Relaxed structures from a DFT study of these cases:
- Cl on Ru's site in Ru (P63/mmc)
- interstitial Cl in Ru (P63/mmc)

They can include metastable forms and reference structures, such as a clean host or a free molecule. Learned potentials proposed many of the starting structures, and made any amorphous part.

A periodic cell (1 Cl and 216 Ru atoms), relaxed in r2SCAN:
217
Lattice="12.1703 -7.0265 0 0 -14.0531 0 0 0 -17.0541" pbc="T T T"
Ru 8.104 -17.162 -15.982
Ru 10.82 -17.164 -15.983
Ru 4.066 -14.842 -15.983
Ru 6.769 -14.829 -15.983
Ru 9.458 -14.829 -15.983
Ru 2.758 -12.461 -15.96
Ru 5.426 -12.49 -15.982
Ru 8.114 -12.501 -15.983
Ru 10.811 -12.507 -15.982
Ru 6.758 -10.152 -15.984
Ru 9.454 -10.153 -15.983
Ru 1.35 -10.138 -15.983
Ru 4.067 -10.136 -15.982
Ru 0 -7.803 -15.984
Ru 2.713 -7.803 -15.983
Ru 5.401 -7.802 -15.983
Ru 8.105 -7.815 -15.983
Ru 1.359 -5.481 -15.982
Ru 4.057 -5.474 -15.983
Ru 6.744 -5.464 -15.982
Ru 9.413 -5.434 -15.96
Ru 0 -3.184 -15.96
Ru 2.716 -3.127 -15.983
Ru 5.413 -3.125 -15.984
Ru 0 -12.326 -15.894
Ru 10.675 -7.89 -15.894
Ru 1.496 -0.863 -15.894
Ru 5.416 -15.615 -13.85
Ru 8.114 -15.612 -13.851
Ru 10.815 -15.608 -13.85
Ru 6.763 -13.274 -13.851
Ru 9.464 -13.273 -13.851
Ru 5.41 -10.93 -13.852
Ru 8.109 -10.936 -13.85
Ru 1.356 -8.581 -13.85
Ru 4.057 -8.586 -13.851
Ru 6.754 -8.588 -13.85
Ru 0 -6.246 -13.852
Ru 2.707 -6.247 -13.851
Ru 5.407 -6.247 -13.851
Ru 4.061 -3.91 -13.85
Ru 6.761 -3.903 -13.852
Ru 9.459 -17.947 -13.841
Ru 1.367 -13.264 -13.822
Ru 4.068 -13.271 -13.841
Ru 0 -10.896 -13.796
Ru 2.711 -10.921 -13.841
Ru 10.813 -10.941 -13.841
Ru 9.437 -8.605 -13.796
Ru 8.102 -6.245 -13.841
Ru 10.803 -6.237 -13.822
Ru 1.357 -3.914 -13.841
Ru 0 -1.579 -13.822
Ru 2.734 -1.578 -13.796
Ru 8.111 -17.174 -11.721
Ru 10.811 -17.168 -11.713
Ru 4.067 -14.832 -11.713
Ru 6.763 -14.834 -11.72
Ru 9.465 -14.832 -11.72
Ru 0 -12.488 -11.716
Ru 2.712 -12.487 -11.714
Ru 5.412 -12.491 -11.721
Ru 8.112 -12.493 -11.72
Ru 10.817 -12.494 -11.721
Ru 9.463 -10.159 -11.713
Ru 1.359 -10.142 -11.713
Ru 4.059 -10.147 -11.721
Ru 6.761 -10.15 -11.721
Ru 0 -7.806 -11.721
Ru 2.705 -7.805 -11.72
Ru 5.407 -7.807 -11.72
Ru 8.104 -7.805 -11.713
Ru 10.815 -7.809 -11.716
Ru 1.353 -5.468 -11.721
Ru 4.058 -5.467 -11.72
Ru 6.758 -5.464 -11.721
Ru 9.459 -5.461 -11.714
Ru 0 -3.131 -11.714
Ru 2.708 -3.133 -11.713
Ru 5.41 -3.123 -11.721
Ru 1.356 -0.783 -11.716
Ru 9.463 -17.956 -9.59
Ru 5.411 -15.615 -9.591
Ru 8.113 -15.614 -9.592
Ru 10.818 -15.613 -9.591
Ru 1.353 -13.272 -9.593
Ru 4.059 -13.27 -9.59
Ru 6.762 -13.272 -9.592
Ru 9.466 -13.273 -9.592
Ru 0 -10.929 -9.59
Ru 2.707 -10.93 -9.59
Ru 5.411 -10.929 -9.593
Ru 8.112 -10.931 -9.591
Ru 10.819 -10.933 -9.59
Ru 1.352 -8.586 -9.591
Ru 4.057 -8.587 -9.592
Ru 6.76 -8.589 -9.591
Ru 9.465 -8.588 -9.59
Ru 0 -6.248 -9.593
Ru 2.705 -6.247 -9.592
Ru 5.408 -6.246 -9.592
Ru 8.112 -6.244 -9.59
Ru 10.818 -6.246 -9.593
Ru 1.351 -3.906 -9.59
Ru 4.058 -3.904 -9.591
Ru 6.76 -3.903 -9.593
Ru 0 -1.562 -9.593
Ru 2.705 -1.562 -9.59
Ru 8.11 -17.174 -7.466
Ru 10.821 -17.174 -7.467
Ru 4.057 -14.837 -7.467
Ru 6.761 -14.833 -7.465
Ru 9.465 -14.835 -7.465
Ru 0 -12.492 -7.46
Ru 2.706 -12.491 -7.463
Ru 5.412 -12.49 -7.466
Ru 8.115 -12.492 -7.465
Ru 10.818 -12.495 -7.466
Ru 1.349 -10.148 -7.467
Ru 4.06 -10.148 -7.466
Ru 6.761 -10.149 -7.464
Ru 9.463 -10.148 -7.467
Ru 0 -7.807 -7.464
Ru 2.705 -7.808 -7.465
Ru 5.409 -7.806 -7.465
Ru 8.113 -7.811 -7.467
Ru 10.819 -7.807 -7.46
Ru 1.352 -5.469 -7.466
Ru 4.056 -5.465 -7.465
Ru 6.758 -5.463 -7.466
Ru 9.464 -5.464 -7.463
Ru 0 -3.125 -7.463
Ru 2.707 -3.121 -7.467
Ru 5.409 -3.123 -7.464
Ru 1.352 -0.78 -7.46
Ru 9.46 -17.939 -5.348
Ru 5.41 -15.615 -5.336
Ru 8.11 -15.613 -5.337
Ru 10.818 -15.613 -5.336
Ru 1.355 -13.271 -5.335
Ru 4.075 -13.277 -5.348
Ru 6.765 -13.27 -5.337
Ru 9.466 -13.277 -5.337
Ru 0 -10.927 -5.33
Ru 2.71 -10.912 -5.348
Ru 5.414 -10.927 -5.337
Ru 8.113 -10.931 -5.336
Ru 10.805 -10.944 -5.348
Ru 1.353 -8.587 -5.336
Ru 4.061 -8.586 -5.337
Ru 6.76 -8.588 -5.336
Ru 9.463 -8.59 -5.33
Ru 0 -6.251 -5.337
Ru 2.704 -6.25 -5.337
Ru 8.095 -6.25 -5.348
Ru 5.406 -6.243 -5.337
Ru 10.815 -6.244 -5.335
Ru 1.365 -3.917 -5.348
Ru 4.058 -3.905 -5.336
Ru 6.757 -3.901 -5.337
Ru 0 -1.565 -5.335
Ru 2.707 -1.563 -5.33
Ru 2.752 -12.464 -3.278
Ru 9.418 -5.437 -3.278
Ru 0 -3.178 -3.278
Ru 8.098 -17.163 -3.21
Ru 10.812 -17.166 -3.213
Ru 4.069 -14.834 -3.213
Ru 6.761 -14.828 -3.204
Ru 9.461 -14.837 -3.204
Ru 0 -12.477 -3.224
Ru 5.428 -12.485 -3.21
Ru 8.119 -12.494 -3.204
Ru 10.814 -12.511 -3.21
Ru 9.46 -10.16 -3.213
Ru 1.358 -10.139 -3.213
Ru 4.072 -10.136 -3.21
Ru 6.768 -10.146 -3.201
Ru 0 -7.814 -3.201
Ru 2.709 -7.811 -3.204
Ru 5.41 -7.802 -3.204
Ru 8.102 -7.807 -3.213
Ru 10.806 -7.814 -3.224
Ru 1.356 -5.485 -3.21
Ru 4.052 -5.467 -3.204
Ru 6.742 -5.458 -3.21
Ru 2.71 -3.133 -3.213
Ru 5.403 -3.119 -3.201
Ru 1.365 -0.788 -3.224
Ru 1.621 -13.117 -1.18
Ru 10.55 -6.091 -1.18
Ru 0 -1.871 -1.18
Ru 9.43 -17.914 -1.066
Ru 5.415 -15.609 -1.066
Ru 8.1 -15.601 -1.07
Ru 10.81 -15.612 -1.066
Ru 4.112 -13.262 -1.066
Ru 6.78 -13.267 -1.07
Ru 9.461 -13.291 -1.07
Ru 10.799 -10.983 -1.066
Ru 0 -10.879 -1.09
Ru 2.741 -10.887 -1.066
Ru 5.422 -10.923 -1.068
Ru 8.115 -10.938 -1.066
Ru 1.36 -8.585 -1.066
Ru 4.071 -8.574 -1.07
Ru 6.755 -8.583 -1.066
Ru 9.422 -8.613 -1.09
Ru 0 -6.261 -1.068
Ru 2.71 -6.265 -1.07
Ru 5.39 -6.241 -1.07
Ru 8.058 -6.236 -1.066
Ru 1.371 -3.957 -1.066
Ru 4.055 -3.912 -1.066
Ru 6.748 -3.896 -1.068
Ru 2.749 -1.587 -1.09
Cl 0 0 -0.206

A periodic cell (1 Cl and 216 Ru atoms), relaxed in r2SCAN:
217
Lattice="12.1703 -7.0265 0 0 -14.0531 0 0 0 -17.0541" pbc="T T T"
Ru 0 -12.492 -16.512
Ru 8.122 -17.181 -15.994
Ru 10.822 -17.156 -16.02
Ru 1.371 -14.84 -16.02
Ru 4.059 -14.835 -15.99
Ru 6.766 -14.838 -15.99
Ru 9.464 -14.827 -15.996
Ru 2.719 -12.505 -16.02
Ru 5.416 -12.493 -15.996
Ru 8.114 -12.492 -15.993
Ru 10.819 -12.485 -15.99
Ru 4.048 -10.154 -15.994
Ru 6.755 -10.152 -15.99
Ru 9.461 -10.155 -15.996
Ru 1.348 -10.13 -16.02
Ru 0 -7.805 -15.99
Ru 2.707 -7.8 -15.996
Ru 5.404 -7.811 -15.99
Ru 8.111 -7.808 -15.99
Ru 10.799 -7.814 -16.02
Ru 1.351 -5.459 -15.99
Ru 4.057 -5.465 -15.993
Ru 6.754 -5.467 -15.996
Ru 9.451 -5.478 -16.02
Ru 0 -3.113 -15.994
Ru 2.71 -3.128 -15.996
Ru 5.415 -3.125 -15.99
Cl 0 -12.492 -14.456
Ru 5.417 -15.619 -13.857
Ru 8.117 -15.615 -13.856
Ru 10.761 -15.561 -13.858
Ru 6.784 -13.279 -13.857
Ru 4.132 -13.249 -13.858
Ru 9.46 -13.249 -13.857
Ru 5.407 -10.933 -13.856
Ru 8.096 -10.947 -13.857
Ru 10.817 -10.927 -13.856
Ru 9.448 -8.665 -13.858
Ru 4.053 -8.589 -13.856
Ru 6.753 -8.593 -13.857
Ru 1.41 -8.534 -13.858
Ru 5.386 -6.253 -13.857
Ru 0 -6.236 -13.857
Ru 2.71 -6.223 -13.857
Ru 8.038 -6.223 -13.858
Ru 1.354 -3.9 -13.856
Ru 4.074 -3.92 -13.857
Ru 6.764 -3.907 -13.856
Ru 2.722 -1.638 -13.858
Ru 9.468 -17.958 -13.848
Ru 2.703 -10.931 -13.848
Ru 0 -1.559 -13.848
Ru 1.66 -13.45 -13.669
Ru 0 -10.575 -13.669
Ru 10.51 -6.423 -13.669
Ru 5.408 -17.173 -11.723
Ru 8.111 -17.175 -11.708
Ru 10.761 -17.139 -11.652
Ru 4.069 -14.841 -11.709
Ru 6.758 -14.834 -11.723
Ru 9.453 -14.814 -11.712
Ru 0 -12.492 -11.7
Ru 2.765 -12.461 -11.652
Ru 5.433 -12.49 -11.712
Ru 8.114 -12.492 -11.716
Ru 10.82 -12.495 -11.723
Ru 9.455 -10.171 -11.712
Ru 1.409 -10.112 -11.652
Ru 4.059 -10.148 -11.708
Ru 6.763 -10.146 -11.723
Ru 10.814 -7.875 -11.652
Ru 0 -7.794 -11.709
Ru 2.718 -7.787 -11.712
Ru 5.413 -7.808 -11.723
Ru 8.102 -7.814 -11.709
Ru 1.35 -5.468 -11.723
Ru 4.057 -5.465 -11.716
Ru 6.737 -5.464 -11.712
Ru 9.405 -5.435 -11.652
Ru 0 -3.126 -11.708
Ru 2.715 -3.144 -11.712
Ru 1.356 -0.848 -11.652
Ru 9.454 -17.95 -9.555
Ru 5.414 -15.617 -9.589
Ru 8.11 -15.611 -9.585
Ru 10.814 -15.596 -9.576
Ru 1.356 -13.275 -9.592
Ru 4.075 -13.278 -9.576
Ru 6.765 -13.274 -9.586
Ru 9.466 -13.269 -9.586
Ru 0 -10.925 -9.592
Ru 2.717 -10.923 -9.555
Ru 5.414 -10.929 -9.585
Ru 8.11 -10.932 -9.586
Ru 10.816 -10.935 -9.585
Ru 1.356 -8.57 -9.576
Ru 4.06 -8.584 -9.585
Ru 6.757 -8.591 -9.589
Ru 9.452 -8.601 -9.576
Ru 8.096 -6.252 -9.576
Ru 0 -6.24 -9.589
Ru 2.705 -6.242 -9.586
Ru 5.406 -6.248 -9.586
Ru 10.814 -6.248 -9.592
Ru 1.354 -3.908 -9.585
Ru 4.06 -3.906 -9.586
Ru 6.756 -3.903 -9.585
Ru 0 -1.576 -9.555
Ru 2.718 -1.574 -9.576
Ru 8.104 -17.171 -7.456
Ru 10.82 -17.171 -7.459
Ru 1.358 -14.834 -7.459
Ru 4.063 -14.837 -7.456
Ru 6.761 -14.833 -7.457
Ru 9.462 -14.829 -7.457
Ru 0 -12.492 -7.459
Ru 2.708 -12.496 -7.459
Ru 5.415 -12.49 -7.457
Ru 8.114 -12.492 -7.457
Ru 10.818 -12.492 -7.457
Ru 9.464 -10.155 -7.457
Ru 1.35 -10.144 -7.459
Ru 4.066 -10.144 -7.456
Ru 6.762 -10.15 -7.457
Ru 0 -7.8 -7.456
Ru 2.709 -7.803 -7.457
Ru 5.409 -7.807 -7.457
Ru 8.108 -7.811 -7.456
Ru 10.812 -7.808 -7.459
Ru 1.353 -5.466 -7.457
Ru 4.057 -5.465 -7.457
Ru 6.755 -5.464 -7.457
Ru 9.462 -5.47 -7.459
Ru 0 -3.134 -7.456
Ru 2.706 -3.129 -7.457
Ru 5.408 -3.123 -7.457
Ru 9.46 -17.953 -5.349
Ru 5.412 -15.616 -5.327
Ru 8.111 -15.611 -5.33
Ru 10.816 -15.605 -5.338
Ru 1.356 -13.274 -5.338
Ru 4.066 -13.276 -5.338
Ru 6.763 -13.273 -5.328
Ru 9.466 -13.27 -5.328
Ru 0 -10.926 -5.338
Ru 2.711 -10.927 -5.349
Ru 5.413 -10.93 -5.33
Ru 8.112 -10.931 -5.328
Ru 10.817 -10.934 -5.33
Ru 1.354 -8.578 -5.338
Ru 4.059 -8.585 -5.33
Ru 6.758 -8.59 -5.327
Ru 9.458 -8.595 -5.338
Ru 0 -6.242 -5.327
Ru 2.705 -6.244 -5.328
Ru 5.407 -6.247 -5.328
Ru 8.104 -6.249 -5.338
Ru 10.815 -6.248 -5.338
Ru 1.354 -3.907 -5.33
Ru 4.058 -3.905 -5.328
Ru 6.758 -3.903 -5.33
Ru 0 -1.568 -5.349
Ru 2.712 -1.568 -5.338
Ru 8.11 -17.174 -3.209
Ru 10.795 -17.159 -3.238
Ru 4.062 -14.837 -3.204
Ru 6.76 -14.834 -3.197
Ru 9.462 -14.826 -3.202
Ru 0 -12.492 -3.225
Ru 2.73 -12.48 -3.238
Ru 5.417 -12.492 -3.202
Ru 8.114 -12.492 -3.201
Ru 10.819 -12.493 -3.197
Ru 9.461 -10.156 -3.202
Ru 1.375 -10.133 -3.238
Ru 4.06 -10.147 -3.209
Ru 6.762 -10.148 -3.197
Ru 0 -7.802 -3.204
Ru 2.708 -7.8 -3.202
Ru 5.41 -7.807 -3.197
Ru 8.109 -7.81 -3.204
Ru 10.815 -7.835 -3.238
Ru 1.352 -5.466 -3.197
Ru 4.057 -5.465 -3.201
Ru 6.753 -5.466 -3.202
Ru 9.44 -5.454 -3.238
Ru 0 -3.127 -3.209
Ru 2.709 -3.13 -3.202
Ru 5.408 -3.122 -3.197
Ru 1.355 -0.809 -3.238
Ru 1.456 -13.332 -1.201
Ru 0 -10.811 -1.201
Ru 10.715 -6.306 -1.201
Ru 6.764 -17.955 -1.07
Ru 9.465 -17.956 -1.089
Ru 5.411 -15.616 -1.063
Ru 8.113 -15.618 -1.07
Ru 10.809 -15.604 -1.079
Ru 4.071 -13.27 -1.079
Ru 6.773 -13.275 -1.068
Ru 9.462 -13.261 -1.068
Ru 2.706 -10.929 -1.089
Ru 5.407 -10.928 -1.07
Ru 8.106 -10.939 -1.068
Ru 10.821 -10.929 -1.07
Ru 1.361 -8.577 -1.079
Ru 4.057 -8.591 -1.07
Ru 6.759 -8.589 -1.063
Ru 9.461 -8.601 -1.079
Ru 0 -6.243 -1.063
Ru 2.708 -6.235 -1.068
Ru 5.397 -6.248 -1.068
Ru 8.099 -6.243 -1.079
Ru 1.349 -3.903 -1.07
Ru 4.065 -3.913 -1.068
Ru 0 -1.563 -1.089
Ru 2.709 -1.575 -1.079

A periodic cell (1 Cl and 215 Ru atoms), relaxed in r2SCAN:
216
Lattice="12.1703 -7.0265 0 0 -14.0531 0 0 0 -17.0541" pbc="T T T"
Ru 8.107 -17.172 -15.992
Ru 10.784 -17.122 -16.007
Ru 4.059 -14.835 -15.991
Ru 6.764 -14.833 -15.989
Ru 9.475 -14.844 -15.988
Ru 2.769 -12.489 -16.007
Ru 5.395 -12.495 -15.988
Ru 8.114 -12.492 -15.99
Ru 10.816 -12.49 -15.989
Ru 6.761 -10.152 -15.989
Ru 1.387 -10.095 -16.007
Ru 4.063 -10.146 -15.992
Ru 9.47 -10.136 -15.988
Ru 10.788 -7.864 -16.007
Ru 0 -7.805 -15.991
Ru 2.695 -7.818 -15.988
Ru 5.406 -7.806 -15.989
Ru 8.112 -7.808 -15.991
Ru 1.355 -5.463 -15.989
Ru 4.057 -5.465 -15.99
Ru 6.775 -5.468 -15.988
Ru 9.402 -5.462 -16.007
Ru 0 -3.13 -15.992
Ru 2.7 -3.11 -15.988
Ru 5.409 -3.126 -15.989
Ru 1.382 -0.838 -16.007
Cl 0 -12.492 -15.454
Ru 9.461 -17.954 -13.862
Ru 5.412 -15.616 -13.856
Ru 8.113 -15.614 -13.853
Ru 6.767 -13.272 -13.858
Ru 9.463 -13.267 -13.858
Ru 2.709 -10.928 -13.862
Ru 5.41 -10.929 -13.853
Ru 8.111 -10.936 -13.858
Ru 10.818 -10.931 -13.853
Ru 4.058 -8.588 -13.853
Ru 6.758 -8.59 -13.856
Ru 0 -6.242 -13.856
Ru 2.708 -6.241 -13.858
Ru 5.403 -6.246 -13.858
Ru 1.352 -3.904 -13.853
Ru 4.06 -3.909 -13.858
Ru 6.761 -3.903 -13.853
Ru 0 -1.567 -13.862
Ru 10.816 -15.608 -13.849
Ru 1.419 -13.311 -13.819
Ru 4.063 -13.274 -13.849
Ru 0 -10.853 -13.819
Ru 1.354 -8.581 -13.849
Ru 9.461 -8.593 -13.849
Ru 10.752 -6.284 -13.819
Ru 8.107 -6.247 -13.849
Ru 2.709 -1.566 -13.849
Ru 8.113 -17.176 -11.721
Ru 10.812 -17.171 -11.714
Ru 4.061 -14.836 -11.719
Ru 6.761 -14.834 -11.724
Ru 9.464 -14.83 -11.721
Ru 0 -12.492 -11.708
Ru 2.712 -12.488 -11.714
Ru 5.413 -12.491 -11.721
Ru 8.114 -12.492 -11.725
Ru 10.818 -12.492 -11.724
Ru 9.464 -10.153 -11.721
Ru 1.359 -10.145 -11.714
Ru 4.057 -10.149 -11.721
Ru 6.762 -10.149 -11.724
Ru 0 -7.803 -11.719
Ru 2.707 -7.804 -11.721
Ru 5.41 -7.807 -11.724
Ru 8.11 -7.81 -11.719
Ru 10.817 -7.815 -11.714
Ru 1.352 -5.466 -11.724
Ru 4.057 -5.465 -11.725
Ru 6.757 -5.465 -11.721
Ru 9.459 -5.462 -11.714
Ru 0 -3.123 -11.721
Ru 2.706 -3.127 -11.721
Ru 5.409 -3.122 -11.724
Ru 1.353 -0.789 -11.714
Ru 9.464 -17.956 -9.585
Ru 5.41 -15.615 -9.591
Ru 8.112 -15.615 -9.593
Ru 10.816 -15.613 -9.591
Ru 1.355 -13.274 -9.59
Ru 4.059 -13.272 -9.591
Ru 6.763 -13.273 -9.592
Ru 9.466 -13.271 -9.592
Ru 0 -10.927 -9.59
Ru 2.707 -10.929 -9.585
Ru 5.409 -10.929 -9.593
Ru 8.112 -10.931 -9.592
Ru 10.819 -10.931 -9.593
Ru 1.354 -8.586 -9.591
Ru 4.058 -8.588 -9.593
Ru 6.76 -8.588 -9.591
Ru 9.465 -8.59 -9.591
Ru 0 -6.245 -9.591
Ru 2.705 -6.244 -9.592
Ru 5.408 -6.246 -9.592
Ru 8.111 -6.245 -9.591
Ru 10.816 -6.247 -9.59
Ru 1.351 -3.904 -9.593
Ru 4.058 -3.905 -9.592
Ru 6.761 -3.903 -9.593
Ru 0 -1.564 -9.585
Ru 2.705 -1.564 -9.591
Ru 8.114 -17.176 -7.459
Ru 10.819 -17.175 -7.464
Ru 4.058 -14.834 -7.462
Ru 6.762 -14.835 -7.461
Ru 9.466 -14.834 -7.461
Ru 2.705 -12.492 -7.464
Ru 5.409 -12.492 -7.461
Ru 8.114 -12.492 -7.461
Ru 10.819 -12.491 -7.461
Ru 1.352 -10.149 -7.464
Ru 4.056 -10.15 -7.459
Ru 6.761 -10.149 -7.461
Ru 9.466 -10.149 -7.461
Ru 0 -7.806 -7.462
Ru 2.704 -7.807 -7.461
Ru 5.409 -7.808 -7.461
Ru 8.113 -7.808 -7.462
Ru 10.817 -7.807 -7.464
Ru 1.352 -5.464 -7.461
Ru 4.057 -5.465 -7.461
Ru 6.761 -5.465 -7.461
Ru 9.465 -5.466 -7.464
Ru 0 -3.122 -7.459
Ru 2.705 -3.123 -7.461
Ru 5.41 -3.123 -7.461
Ru 1.353 -0.781 -7.464
Ru 0 -12.492 -7.449
Ru 9.467 -17.957 -5.32
Ru 5.41 -15.615 -5.331
Ru 8.114 -15.615 -5.33
Ru 10.817 -15.613 -5.332
Ru 1.352 -13.272 -5.332
Ru 4.059 -13.272 -5.332
Ru 6.762 -13.273 -5.331
Ru 9.466 -13.272 -5.331
Ru 0 -10.93 -5.332
Ru 2.704 -10.931 -5.32
Ru 5.409 -10.93 -5.33
Ru 8.113 -10.93 -5.331
Ru 10.818 -10.93 -5.33
Ru 1.354 -8.587 -5.332
Ru 4.057 -8.588 -5.33
Ru 6.761 -8.588 -5.331
Ru 9.465 -8.59 -5.332
Ru 0 -6.245 -5.331
Ru 2.704 -6.245 -5.331
Ru 5.409 -6.247 -5.331
Ru 8.112 -6.245 -5.332
Ru 10.818 -6.246 -5.332
Ru 1.352 -3.903 -5.33
Ru 4.058 -3.904 -5.331
Ru 6.761 -3.904 -5.33
Ru 0 -1.56 -5.32
Ru 2.705 -1.563 -5.332
Ru 8.114 -17.176 -3.199
Ru 10.818 -17.174 -3.204
Ru 4.058 -14.835 -3.2
Ru 6.761 -14.834 -3.201
Ru 9.464 -14.831 -3.201
Ru 0 -12.492 -3.18
Ru 2.706 -12.493 -3.204
Ru 5.412 -12.491 -3.201
Ru 8.114 -12.492 -3.199
Ru 10.818 -12.492 -3.201
Ru 9.465 -10.152 -3.201
Ru 1.352 -10.147 -3.204
Ru 4.056 -10.15 -3.199
Ru 6.762 -10.149 -3.201
Ru 0 -7.806 -3.2
Ru 2.706 -7.805 -3.201
Ru 5.409 -7.807 -3.201
Ru 8.112 -7.808 -3.2
Ru 10.816 -7.808 -3.204
Ru 1.352 -5.466 -3.201
Ru 4.057 -5.465 -3.199
Ru 6.758 -5.465 -3.201
Ru 9.464 -5.466 -3.204
Ru 0 -3.122 -3.199
Ru 2.706 -3.126 -3.201
Ru 5.409 -3.123 -3.201
Ru 1.354 -0.782 -3.204
Ru 9.476 -17.963 -1.064
Ru 5.412 -15.616 -1.067
Ru 8.112 -15.615 -1.073
Ru 10.817 -15.605 -1.078
Ru 1.353 -13.273 -1.101
Ru 4.066 -13.276 -1.078
Ru 6.763 -13.272 -1.066
Ru 9.464 -13.271 -1.066
Ru 0 -10.929 -1.101
Ru 2.694 -10.936 -1.064
Ru 5.409 -10.929 -1.073
Ru 8.113 -10.932 -1.066
Ru 10.819 -10.931 -1.073
Ru 1.354 -8.579 -1.078
Ru 4.058 -8.588 -1.073
Ru 6.758 -8.59 -1.067
Ru 9.458 -8.594 -1.078
Ru 0 -6.242 -1.067
Ru 2.706 -6.244 -1.066
Ru 5.407 -6.245 -1.066
Ru 8.105 -6.249 -1.078
Ru 10.817 -6.246 -1.101
Ru 1.351 -3.904 -1.073
Ru 4.057 -3.906 -1.066
Ru 6.761 -3.903 -1.073
Ru 2.712 -1.567 -1.078
Ru 0 -1.55 -1.064
